Relaxed structures from a DFT study of interstitial Si at the Si core of the Frank partial of vacancy type in SiC (P63mc)

They can include metastable forms and reference structures, such as a clean host or a free molecule. Learned potentials proposed many of the starting structures, and made any amorphous part.

The defect in the perfect supercell (C384Si385, charge +1, net moment 1 μB), relaxed in r2SCAN:
769
Lattice="15.992 -20.1532 0 15.992 20.1532 0 0 0 12.3107" pbc="T T T"
C 10.66 -13.224 -0.001
C 8.883 -10.701 0.001
C 19.545 -10.692 -0.001
Si 10.659 -10.075 0
Si 21.321 -10.071 0.001
C 10.659 -8.187 -0.001
C 15.99 -8.183 0
C 21.321 -8.185 0.003
Si 7.108 -7.562 0
Si 12.436 -7.555 -0.001
Si 17.767 -7.553 0.001
Si 23.097 -7.556 0.005
C 12.436 -5.661 -0.001
C 17.767 -5.66 0.002
C 23.098 -5.662 0.006
Si 15.99 -5.037 0
Si 21.32 -5.038 0.004
Si 26.648 -5.042 0.01
C 21.322 -3.15 0.004
C 26.655 -3.152 0.009
C 15.991 -3.15 0
Si 14.214 -2.52 -0.001
Si 19.544 -2.519 0.002
Si 24.874 -2.52 0.006
C 14.215 -0.626 -0.001
C 19.546 -0.626 0.001
C 24.879 -0.625 0.003
C 30.214 -0.607 0.001
Si 15.992 -0.003 0
Si 21.322 -0.002 0.002
Si 26.652 0.001 0.003
C 15.992 1.884 0.001
C 21.324 1.886 0.002
C 26.655 1.889 0
Si 12.44 2.516 0
Si 17.769 2.514 0.002
Si 23.099 2.517 0.001
C 12.438 4.41 0.001
C 17.769 4.408 0.002
C 23.1 4.411 0
Si 10.662 5.035 0
Si 15.991 5.029 0.003
Si 21.323 5.032 0.001
C 10.659 6.923 0.002
C 15.991 6.917 0.004
C 21.323 6.921 0.002
Si 14.213 7.546 0.004
Si 19.546 7.546 0.003
Si 8.884 7.559 0.001
Si 24.875 7.557 0
C 14.211 9.441 0.007
C 19.546 9.441 0.004
C 8.882 9.453 0.003
Si 10.658 10.071 0.005
Si 15.989 10.054 0.007
Si 21.324 10.064 0.002
C 15.989 11.946 0.01
C 10.658 11.961 0.008
C 21.323 11.954 0.002
Si 12.432 12.584 0.01
C 12.435 14.483 0.013
Si 15.998 15.025 0.012
C 15.992 16.977 0.02
Si 14.204 17.649 0.022
Si 1.453 -1.828 0.569
Si 15.097 -17.605 1.537
C 15.103 -15.72 1.536
Si 13.323 -15.104 1.536
Si 18.662 -15.094 1.535
C 13.324 -13.219 1.536
C 18.658 -13.212 1.537
Si 11.547 -12.591 1.538
Si 16.879 -12.583 1.536
C 11.547 -10.698 1.538
C 16.879 -10.692 1.537
C 22.209 -10.695 1.54
Si 13.324 -10.072 1.538
Si 18.656 -10.069 1.538
C 7.994 -8.19 1.539
C 13.324 -8.185 1.538
C 18.655 -8.183 1.54
C 23.985 -8.188 1.544
Si 9.771 -7.557 1.538
Si 15.101 -7.553 1.538
Si 20.432 -7.554 1.541
Si 25.761 -7.561 1.547
C 9.769 -5.662 1.537
C 15.101 -5.66 1.539
C 20.432 -5.66 1.542
C 25.763 -5.665 1.549
Si 7.994 -5.038 1.536
Si 13.325 -5.037 1.538
Si 18.655 -5.037 1.541
Si 23.984 -5.04 1.545
C 2.653 -3.174 1.538
C 23.987 -3.151 1.544
C 7.99 -3.148 1.534
C 13.325 -3.15 1.538
C 18.657 -3.15 1.54
Si 6.216 -2.514 1.525
Si 11.55 -2.519 1.536
Si 16.88 -2.519 1.539
Si 22.209 -2.519 1.542
C 6.224 -0.617 1.531
C 11.55 -0.625 1.536
C 16.881 -0.626 1.539
C 22.212 -0.626 1.541
C 27.544 -0.625 1.542
C 0.914 -0.415 1.492
Si 8.004 0.004 1.534
Si 13.328 -0.003 1.538
Si 18.657 -0.003 1.54
Si 23.987 -0.001 1.541
Si 29.315 0.006 1.544
Si 2.741 0.136 1.544
C 8 1.893 1.535
C 13.327 1.885 1.539
C 18.658 1.885 1.54
C 23.989 1.887 1.54
C 29.321 1.893 1.537
C 2.693 1.974 1.53
Si 9.778 2.52 1.537
Si 15.104 2.514 1.54
Si 20.434 2.515 1.54
Si 25.764 2.52 1.539
Si 4.473 2.567 1.532
C 4.454 4.446 1.535
C 9.774 4.414 1.539
C 15.103 4.408 1.541
C 20.435 4.409 1.54
C 25.765 4.414 1.538
Si 8 5.044 1.538
Si 13.326 5.03 1.541
Si 18.657 5.029 1.541
Si 23.987 5.036 1.539
C 7.996 6.93 1.54
C 13.324 6.919 1.542
C 18.657 6.918 1.542
C 23.988 6.924 1.539
Si 11.546 7.549 1.542
Si 16.879 7.543 1.544
Si 6.22 7.566 1.538
Si 22.211 7.551 1.541
C 11.543 9.443 1.544
C 16.878 9.439 1.547
C 22.211 9.446 1.542
Si 7.994 10.077 1.542
Si 13.319 10.056 1.547
Si 18.657 10.055 1.544
Si 23.987 10.074 1.54
C 18.656 11.947 1.545
Si 20.438 12.576 1.541
C 20.436 14.478 1.537
Si 18.651 15.026 1.534
C 29.319 -3.157 1.556
Si 27.533 -2.521 1.55
C 13.315 11.944 1.55
Si 15.09 12.548 1.554
C 15.079 14.442 1.571
Si 13.31 15.097 1.555
Si 16.749 16.665 1.766
Si 15.988 -20.147 3.077
C 15.993 -18.256 3.069
Si 17.769 -17.603 3.078
C 17.768 -15.719 3.074
Si 15.99 -15.097 3.075
C 10.66 -13.225 3.077
C 15.991 -13.214 3.075
C 21.324 -13.215 3.079
Si 14.213 -12.587 3.076
Si 19.547 -12.584 3.077
C 8.883 -10.702 3.078
C 14.213 -10.695 3.076
C 19.545 -10.693 3.078
Si 10.66 -10.075 3.077
Si 15.99 -10.07 3.076
Si 21.321 -10.072 3.079
C 10.659 -8.187 3.077
C 15.99 -8.183 3.077
C 21.32 -8.185 3.081
Si 7.106 -7.56 3.078
Si 12.436 -7.555 3.077
Si 17.767 -7.553 3.079
Si 23.096 -7.556 3.083
C 7.101 -5.661 3.075
C 12.435 -5.661 3.076
C 17.767 -5.66 3.079
C 23.098 -5.662 3.084
Si 5.326 -5.041 3.077
Si 10.66 -5.038 3.075
Si 15.99 -5.037 3.078
Si 21.32 -5.038 3.082
Si 26.644 -5.044 3.09
C 21.322 -3.15 3.081
C 26.649 -3.154 3.088
C 5.313 -3.146 3.062
C 10.659 -3.15 3.074
C 15.991 -3.15 3.078
Si 3.546 -2.503 3.085
Si 8.884 -2.518 3.071
Si 14.215 -2.519 3.076
Si 19.545 -2.519 3.079
Si 24.871 -2.52 3.084
C 3.551 -0.605 3.065
C 8.886 -0.623 3.073
C 14.215 -0.626 3.076
C 19.546 -0.626 3.079
C 24.877 -0.626 3.081
C 30.216 -0.64 3.074
Si 5.344 0.012 3.07
Si 10.665 -0.001 3.075
Si 15.993 -0.003 3.078
Si 21.322 -0.003 3.079
Si 26.651 0 3.081
C 5.335 1.9 3.071
C 10.662 1.887 3.076
C 15.992 1.884 3.079
C 21.323 1.885 3.079
C 26.654 1.888 3.077
Si 7.116 2.527 3.075
Si 12.44 2.516 3.078
Si 17.769 2.514 3.079
Si 23.099 2.517 3.079
Si 28.427 2.524 3.076
C 7.11 4.42 3.076
C 12.438 4.41 3.079
C 17.769 4.408 3.08
C 23.1 4.411 3.078
C 28.43 4.417 3.074
Si 10.662 5.034 3.079
Si 15.992 5.028 3.08
Si 21.323 5.032 3.079
Si 26.651 5.04 3.076
Si 5.337 5.055 3.078
C 10.659 6.922 3.08
C 15.99 6.916 3.082
C 21.323 6.921 3.08
Si 14.212 7.543 3.083
Si 19.546 7.546 3.081
Si 8.883 7.558 3.08
Si 24.875 7.557 3.078
C 14.209 9.437 3.086
C 19.546 9.441 3.083
C 8.88 9.451 3.081
Si 15.987 10.049 3.09
Si 10.656 10.069 3.084
Si 21.323 10.066 3.081
C 15.982 11.94 3.099
C 10.655 11.959 3.086
C 21.321 11.957 3.081
Si 17.767 12.548 3.094
Si 12.43 12.579 3.091
C 17.757 14.443 3.11
C 12.431 14.479 3.096
Si 14.168 17.618 3.117
Si 15.927 14.947 3.192
C 15.877 16.877 3.274
Si 15.102 -17.623 4.609
C 15.103 -15.731 4.611
Si 13.324 -15.108 4.613
Si 18.659 -15.101 4.614
C 13.326 -13.222 4.614
C 18.658 -13.217 4.615
Si 11.548 -12.592 4.615
Si 16.88 -12.584 4.614
C 11.548 -10.699 4.615
C 16.879 -10.693 4.615
C 22.209 -10.696 4.619
Si 7.995 -10.079 4.617
Si 13.325 -10.072 4.615
Si 18.656 -10.07 4.616
C 7.994 -8.189 4.616
C 13.324 -8.185 4.615
C 18.655 -8.183 4.617
C 23.984 -8.188 4.622
Si 9.771 -7.557 4.615
Si 15.101 -7.553 4.616
Si 20.432 -7.554 4.619
Si 25.759 -7.561 4.626
C 9.769 -5.662 4.614
C 15.102 -5.66 4.616
C 20.433 -5.66 4.62
C 25.76 -5.666 4.628
Si 7.994 -5.039 4.613
Si 13.325 -5.038 4.615
Si 18.655 -5.037 4.618
Si 23.983 -5.039 4.624
C 2.654 -3.156 4.608
C 23.986 -3.151 4.623
C 29.289 -3.164 4.649
C 7.991 -3.149 4.607
C 13.326 -3.15 4.614
C 18.657 -3.15 4.618
Si 6.217 -2.517 4.606
Si 11.551 -2.519 4.612
Si 16.88 -2.52 4.617
Si 22.208 -2.519 4.62
Si 27.522 -2.524 4.636
C 0.887 -0.639 4.6
C 6.219 -0.621 4.607
C 11.551 -0.625 4.613
C 16.881 -0.626 4.617
C 22.211 -0.626 4.619
C 27.543 -0.628 4.619
Si 2.663 0.009 4.612
Si 8.001 0.002 4.611
Si 13.328 -0.003 4.615
Si 18.657 -0.003 4.618
Si 23.986 -0.001 4.619
Si 29.318 -0.001 4.619
C 2.664 1.895 4.608
C 7.997 1.89 4.613
C 13.327 1.885 4.617
C 18.658 1.884 4.618
C 23.988 1.886 4.617
C 29.32 1.888 4.611
Si 4.445 2.529 4.611
Si 9.776 2.519 4.615
Si 15.104 2.514 4.618
Si 20.434 2.515 4.618
Si 25.763 2.52 4.616
C 4.442 4.422 4.612
C 9.773 4.413 4.617
C 15.103 4.408 4.619
C 20.435 4.409 4.618
C 25.765 4.414 4.615
Si 7.998 5.041 4.617
Si 13.326 5.03 4.619
Si 18.657 5.029 4.619
Si 23.987 5.036 4.617
C 7.995 6.928 4.618
C 13.324 6.918 4.621
C 18.657 6.917 4.62
C 23.988 6.924 4.617
Si 11.546 7.548 4.62
Si 16.88 7.542 4.622
Si 6.22 7.564 4.618
Si 22.211 7.552 4.618
C 11.541 9.441 4.623
C 16.88 9.436 4.627
C 22.211 9.447 4.619
Si 7.993 10.077 4.62
Si 13.316 10.053 4.626
Si 18.658 10.054 4.626
C 13.308 11.938 4.632
C 18.658 11.943 4.629
Si 20.434 12.584 4.62
C 20.43 14.484 4.616
Si 13.297 15.095 4.649
Si 18.657 15.097 4.629
Si 15.081 12.535 4.658
C 15.054 14.412 4.704
Si 16.872 17.619 4.668
C 15.992 -18.262 6.143
Si 17.768 -17.624 6.148
C 17.768 -15.731 6.15
Si 15.991 -15.103 6.148
C 5.329 -3.15 6.144
C 10.661 -3.15 6.149
Si 3.555 -2.519 6.144
Si 8.887 -2.519 6.147
C 3.553 -0.623 6.142
C 8.886 -0.624 6.148
Si 5.334 0.004 6.146
Si 31.979 0.002 6.145
C 5.33 1.892 6.149
C 10.661 -13.226 6.154
C 15.992 -13.218 6.151
C 21.322 -13.221 6.154
Si 14.214 -12.588 6.152
Si 19.547 -12.586 6.153
C 8.883 -10.702 6.155
C 14.214 -10.696 6.154
C 19.545 -10.694 6.155
Si 10.66 -10.076 6.154
Si 15.99 -10.07 6.154
Si 21.321 -10.072 6.157
C 10.659 -8.187 6.154
C 15.99 -8.184 6.155
C 21.32 -8.185 6.158
Si 7.107 -7.56 6.155
Si 12.437 -7.555 6.154
Si 17.767 -7.553 6.156
Si 23.096 -7.556 6.161
C 7.106 -5.664 6.152
C 12.436 -5.661 6.153
C 17.767 -5.66 6.157
C 23.097 -5.662 6.163
Si 5.332 -5.042 6.153
Si 10.661 -5.038 6.152
Si 15.99 -5.037 6.155
Si 21.32 -5.038 6.16
Si 26.639 -5.043 6.172
C 26.642 -3.153 6.172
C 15.991 -3.15 6.155
C 21.322 -3.15 6.16
Si 14.215 -2.52 6.154
Si 19.544 -2.519 6.158
Si 24.868 -2.52 6.165
C 14.216 -0.626 6.154
C 19.546 -0.626 6.157
C 24.876 -0.625 6.158
C 30.206 -0.629 6.155
Si 10.664 -0.001 6.152
Si 15.993 -0.004 6.155
Si 21.322 -0.003 6.157
Si 26.65 0 6.157
C 10.662 1.887 6.154
C 15.992 1.884 6.156
C 21.323 1.885 6.157
C 26.653 1.888 6.154
Si 7.11 2.523 6.152
Si 12.44 2.515 6.155
Si 17.769 2.513 6.157
Si 23.099 2.517 6.156
Si 28.427 2.522 6.151
C 7.107 4.416 6.154
C 12.438 4.409 6.157
C 17.769 4.407 6.157
C 23.1 4.411 6.155
C 28.429 4.416 6.15
Si 5.332 5.045 6.153
Si 10.662 5.034 6.157
Si 15.992 5.028 6.158
Si 21.323 5.032 6.157
Si 26.651 5.04 6.153
C 10.659 6.922 6.159
C 15.991 6.916 6.161
C 21.323 6.92 6.157
Si 14.213 7.545 6.161
Si 19.547 7.545 6.16
Si 8.883 7.557 6.157
Si 24.875 7.557 6.155
C 14.212 9.439 6.164
C 19.547 9.439 6.162
C 8.88 9.451 6.159
Si 10.656 10.069 6.162
Si 15.992 10.05 6.17
Si 21.323 10.068 6.158
C 15.992 11.935 6.18
C 10.653 11.959 6.165
C 21.322 11.959 6.157
Si 12.426 12.582 6.172
Si 17.766 12.576 6.164
C 12.42 14.479 6.182
C 17.761 14.477 6.161
Si 15.982 15.094 6.194
C 15.981 16.989 6.19
Si 14.204 17.627 6.176
Si 15.098 -17.617 7.677
C 15.101 -15.727 7.683
Si 13.323 -15.107 7.688
Si 18.659 -15.103 7.688
C 13.325 -13.221 7.691
C 18.657 -13.218 7.69
Si 11.547 -12.592 7.692
Si 16.881 -12.584 7.689
C 11.548 -10.698 7.693
C 16.879 -10.693 7.692
C 22.209 -10.697 7.695
Si 7.996 -10.08 7.694
Si 13.324 -10.072 7.692
Si 18.656 -10.07 7.693
C 7.995 -8.19 7.693
C 13.324 -8.185 7.693
C 18.655 -8.183 7.695
C 23.984 -8.188 7.7
Si 9.773 -7.558 7.692
Si 15.101 -7.553 7.693
Si 20.432 -7.554 7.697
Si 25.758 -7.561 7.704
C 9.773 -5.663 7.691
C 15.101 -5.66 7.694
C 20.432 -5.66 7.698
C 25.758 -5.665 7.709
Si 7.999 -5.04 7.689
Si 13.325 -5.038 7.693
Si 18.655 -5.037 7.696
Si 23.982 -5.039 7.704
C 2.665 -3.153 7.671
C 8.002 -3.151 7.684
C 13.326 -3.15 7.692
C 23.985 -3.151 7.703
C 29.315 -3.155 7.714
C 18.656 -3.15 7.696
Si 6.232 -2.518 7.679
Si 11.551 -2.519 7.69
Si 16.879 -2.52 7.695
Si 22.208 -2.519 7.7
Si 27.537 -2.521 7.706
C 0.889 -0.622 7.68
C 6.223 -0.622 7.682
C 11.551 -0.625 7.69
C 16.881 -0.626 7.695
C 22.211 -0.625 7.697
C 27.54 -0.625 7.696
Si 2.667 0.006 7.681
Si 8.001 0.002 7.687
Si 13.328 -0.003 7.692
Si 18.657 -0.003 7.696
Si 23.986 -0.001 7.697
Si 29.312 0.003 7.691
C 2.665 1.894 7.685
C 7.997 1.89 7.689
C 13.327 1.885 7.694
C 18.658 1.884 7.696
C 23.988 1.887 7.695
C 29.317 1.892 7.688
Si 4.444 2.527 7.687
Si 9.775 2.519 7.692
Si 15.104 2.514 7.695
Si 20.434 2.515 7.696
Si 25.763 2.52 7.693
C 4.442 4.42 7.69
C 9.773 4.413 7.695
C 15.103 4.407 7.697
C 20.435 4.409 7.696
C 25.765 4.414 7.692
Si 7.997 5.04 7.693
Si 13.326 5.031 7.696
Si 18.658 5.028 7.696
Si 23.987 5.036 7.694
C 7.995 6.928 7.695
C 13.325 6.919 7.699
C 18.658 6.916 7.697
C 23.988 6.924 7.694
Si 16.881 7.542 7.7
Si 6.219 7.563 7.693
Si 11.548 7.552 7.697
Si 22.211 7.552 7.695
C 11.547 9.447 7.7
C 16.882 9.436 7.705
C 22.212 9.447 7.695
Si 7.993 10.077 7.697
Si 13.323 10.064 7.702
Si 18.658 10.06 7.699
C 13.322 11.955 7.707
C 18.658 11.951 7.699
Si 15.098 12.578 7.712
Si 20.434 12.587 7.696
C 15.096 14.476 7.724
C 20.433 14.486 7.692
Si 13.319 15.107 7.714
Si 18.657 15.106 7.693
Si 16.881 17.632 7.704
Si 15.978 -20.121 9.196
C 15.986 -18.237 9.214
Si 17.767 -17.613 9.218
C 17.768 -15.724 9.226
Si 15.99 -15.095 9.22
C 10.66 -13.224 9.232
C 15.992 -13.213 9.227
C 21.323 -13.219 9.231
Si 14.212 -12.586 9.229
Si 19.547 -12.585 9.229
C 8.883 -10.702 9.233
C 14.213 -10.694 9.231
C 19.545 -10.693 9.232
Si 10.659 -10.075 9.232
Si 15.99 -10.07 9.231
Si 21.321 -10.072 9.233
C 10.659 -8.187 9.232
C 15.99 -8.184 9.232
C 21.32 -8.185 9.236
Si 7.109 -7.562 9.231
Si 12.437 -7.555 9.232
Si 17.767 -7.553 9.234
Si 23.096 -7.556 9.239
C 7.111 -5.666 9.228
C 12.437 -5.661 9.232
C 17.767 -5.66 9.235
C 23.096 -5.662 9.241
Si 5.339 -5.043 9.226
Si 10.661 -5.039 9.23
Si 15.99 -5.037 9.233
Si 21.319 -5.038 9.238
Si 26.648 -5.042 9.246
C 5.352 -3.151 9.213
C 10.662 -3.15 9.229
C 26.655 -3.152 9.246
C 15.991 -3.15 9.233
C 21.321 -3.15 9.238
Si 3.583 -2.529 9.186
Si 8.889 -2.519 9.226
Si 14.214 -2.52 9.232
Si 19.544 -2.519 9.236
Si 24.874 -2.52 9.241
C 3.562 -0.627 9.212
C 8.888 -0.624 9.225
C 14.215 -0.626 9.232
C 19.546 -0.626 9.235
C 24.877 -0.625 9.236
C 30.206 -0.619 9.23
Si 5.34 0.005 9.22
Si 10.665 -0.001 9.229
Si 15.992 -0.004 9.233
Si 21.322 -0.002 9.235
Si 26.65 0.001 9.234
C 5.333 1.894 9.226
C 10.663 1.887 9.23
C 15.992 1.884 9.234
C 21.324 1.886 9.235
C 26.653 1.889 9.232
Si 7.113 2.524 9.228
Si 12.44 2.516 9.232
Si 17.769 2.514 9.235
Si 23.099 2.517 9.234
Si 28.425 2.527 9.226
C 7.108 4.418 9.231
C 12.438 4.41 9.234
C 17.769 4.407 9.235
C 23.101 4.411 9.233
C 28.429 4.42 9.228
Si 5.334 5.048 9.228
Si 10.662 5.036 9.233
Si 15.991 5.028 9.236
Si 21.323 5.032 9.234
Si 26.651 5.041 9.23
C 10.66 6.924 9.235
C 15.991 6.916 9.238
C 21.324 6.92 9.234
Si 14.214 7.547 9.237
Si 19.547 7.546 9.235
Si 8.884 7.559 9.233
Si 24.875 7.557 9.233
C 14.213 9.442 9.24
C 19.548 9.44 9.236
C 8.883 9.453 9.236
Si 10.659 10.072 9.238
Si 15.991 10.058 9.241
Si 21.324 10.067 9.234
C 15.99 11.948 9.245
C 10.658 11.962 9.242
C 21.324 11.956 9.232
Si 12.433 12.589 9.245
Si 17.767 12.576 9.234
C 17.765 14.47 9.226
Si 15.995 15.105 9.247
C 15.997 16.997 9.244
Si 14.222 17.637 9.245
C 12.435 14.487 9.252
Si 15.089 -17.586 10.741
C 2.715 -3.2 10.686
C 0.879 -0.58 10.733
Si 2.682 0.035 10.738
Si 18.678 15.084 10.74
Si 16.953 17.649 10.732
C 15.098 -15.708 10.757
Si 13.32 -15.099 10.765
Si 18.661 -15.095 10.762
C 13.323 -13.216 10.769
C 18.658 -13.212 10.767
Si 11.546 -12.589 10.77
Si 16.88 -12.583 10.767
C 11.547 -10.697 10.771
C 16.879 -10.692 10.77
C 22.21 -10.695 10.772
Si 13.324 -10.072 10.77
Si 18.656 -10.069 10.771
C 7.995 -8.191 10.771
C 13.324 -8.185 10.771
C 18.655 -8.183 10.773
C 23.986 -8.187 10.777
Si 9.772 -7.557 10.771
Si 15.101 -7.553 10.771
Si 20.431 -7.554 10.774
Si 25.761 -7.56 10.78
C 9.772 -5.663 10.77
C 15.101 -5.66 10.772
C 20.432 -5.66 10.776
C 25.762 -5.664 10.783
Si 7.998 -5.04 10.768
Si 13.325 -5.038 10.771
Si 18.655 -5.037 10.774
Si 23.984 -5.039 10.779
C 8 -3.151 10.765
C 13.325 -3.15 10.771
C 23.988 -3.151 10.779
C 18.656 -3.15 10.774
C 29.333 -3.149 10.792
Si 6.23 -2.517 10.757
Si 11.55 -2.519 10.769
Si 16.879 -2.52 10.772
Si 22.209 -2.519 10.776
Si 27.543 -2.519 10.783
C 6.227 -0.62 10.759
C 11.55 -0.625 10.769
C 16.881 -0.626 10.772
C 22.212 -0.625 10.774
C 27.544 -0.623 10.774
Si 8.006 0.003 10.763
Si 13.328 -0.003 10.771
Si 18.657 -0.003 10.773
Si 23.987 -0.001 10.775
Si 29.312 0.01 10.763
C 2.67 1.913 10.759
C 8.001 1.892 10.766
C 13.327 1.885 10.771
C 18.658 1.885 10.773
C 23.989 1.887 10.773
C 29.318 1.899 10.765
Si 4.453 2.539 10.763
Si 9.778 2.52 10.768
Si 15.104 2.514 10.773
Si 20.434 2.515 10.773
Si 25.764 2.521 10.771
C 4.445 4.429 10.768
C 9.774 4.414 10.771
C 15.103 4.408 10.774
C 20.435 4.409 10.773
C 25.766 4.414 10.771
Si 8 5.044 10.769
Si 13.326 5.031 10.774
Si 18.657 5.029 10.774
Si 23.988 5.036 10.772
C 7.996 6.931 10.771
C 13.325 6.92 10.775
C 18.657 6.918 10.775
C 23.988 6.924 10.772
Si 16.88 7.544 10.776
Si 6.22 7.566 10.769
Si 11.548 7.552 10.775
Si 22.211 7.551 10.773
C 11.547 9.447 10.777
C 16.88 9.439 10.779
C 22.211 9.447 10.773
Si 7.994 10.078 10.774
Si 13.323 10.064 10.779
Si 18.659 10.056 10.773
Si 23.987 10.073 10.772
C 18.661 11.944 10.77
C 13.323 11.955 10.783
Si 15.098 12.572 10.779
Si 20.44 12.579 10.771
C 15.099 14.474 10.783
C 20.446 14.473 10.766
Si 13.324 15.11 10.789
Si 15.946 -20.019 12.248
Si 3.566 -2.508 12.221
C 15.981 -18.181 12.28
Si 17.777 -17.588 12.291
C 17.771 -15.709 12.302
Si 15.989 -15.094 12.303
C 15.99 -13.212 12.307
C 21.324 -13.213 12.307
Si 14.212 -12.585 12.308
Si 19.547 -12.583 12.308
C 14.213 -10.694 12.309
Si 15.99 -10.069 12.309
C 7.106 -5.666 12.308
Si 5.333 -5.045 12.302
Si 10.66 -5.038 12.309
C 5.334 -3.153 12.296
C 10.66 -3.15 12.308
Si 8.886 -2.519 12.306
C 3.587 -0.583 12.296
C 8.886 -0.623 12.305
Si 5.368 0.031 12.298
Si 10.664 -0.001 12.307
C 5.346 1.915 12.304
C 10.662 1.887 12.309
Si 7.122 2.535 12.305
Si 28.428 2.527 12.307
C 7.114 4.425 12.308
C 28.431 4.42 12.307
Si 26.651 5.041 12.309
Si 5.339 5.057 12.304
Si 17.772 12.555 12.307
C 17.783 14.45 12.287
